Relaxed crystal structures

Tl2HgSnS4 (I-42m), relaxed in HSEsol:
{"group": "I-42m", "cell": {"a": 7.746, "c": 6.701}, "sites": [["Tl", "4c", 0, 0.5, 0], ["Sn", "2a", 0, 0, 0], ["Hg", "2b", 0, 0, 0.5], ["S", "8i", 0.1679, 0.1679, 0.2296]]}

TlGaS2 (C2/c), relaxed in HSEsol:
{"group": "C2/c", "cell": {"a": 10.272, "b": 10.259, "c": 15.089, "beta": 99.51}, "sites": [["Tl", "8f", 0.4497, 0.2015, 0.1097], ["Tl", "8f", 0.2291, 0.0751, 0.6153], ["Ga", "8f", 0.3984, 0.1901, 0.8361], ["Ga", "8f", 0.1453, 0.062, 0.3376], ["S", "4e", 0, 0.9313, 0.25], ["S", "4e", 0, 0.4459, 0.25], ["S", "8f", 0.2145, 0.4268, 0.0736], ["S", "8f", 0.2564, 0.1861, 0.2508], ["S", "8f", 0.45, 0.3072, 0.5706]]}

Tl2AuInS4 (I4/mcm), relaxed in HSEsol:
{"group": "I4/mcm", "cell": {"a": 7.64, "c": 13.545}, "sites": [["Tl", "4a", 0, 0, 0.25], ["Tl", "4c", 0, 0, 0], ["In", "4b", 0, 0.5, 0.25], ["Au", "4d", 0, 0.5, 0], ["S", "16l", 0.1581, 0.6581, 0.1205]]}
